Relaxed structures from a DFT study of gaseous CHCl2Br; name: bromodichloromethane

They can include metastable forms and fragments. An ion may have rearranged or come apart. Learned potentials proposed many of the starting structures.

The neutral form of CHCl2Br (1 Br, 1 C, 2 Cl and 1 H atoms, singlet), relaxed in ωB97X-D3(BJ):
5
pbc="F F F"
C 0.062 -0.104 -0.01
H 0.321 -1.155 0.037
Cl 0.124 0.403 -1.688
Cl 1.214 0.789 0.967
Br -1.72 0.067 0.694

The cation of CHCl2Br (1 Br, 1 C, 2 Cl and 1 H atoms, charge +1, doublet), relaxed in ωB97X-D3(BJ):
5
pbc="F F F"
C 0.183 -0.138 0.067
H 0.372 -1.207 0.112
Cl -0.098 0.379 -1.599
Cl 1.264 0.802 0.967
Br -1.722 0.164 0.453

The anion of CHCl2Br (1 Br, 1 C, 2 Cl and 1 H atoms, charge -1, doublet), relaxed in ωB97X-D3(BJ):
5
pbc="F F F"
C -0.154 -0.543 0.255
H 0.204 0.24 -0.425
Cl -1.837 -0.745 0.449
Cl 0.827 -0.991 1.578
Br 0.96 2.039 -1.858
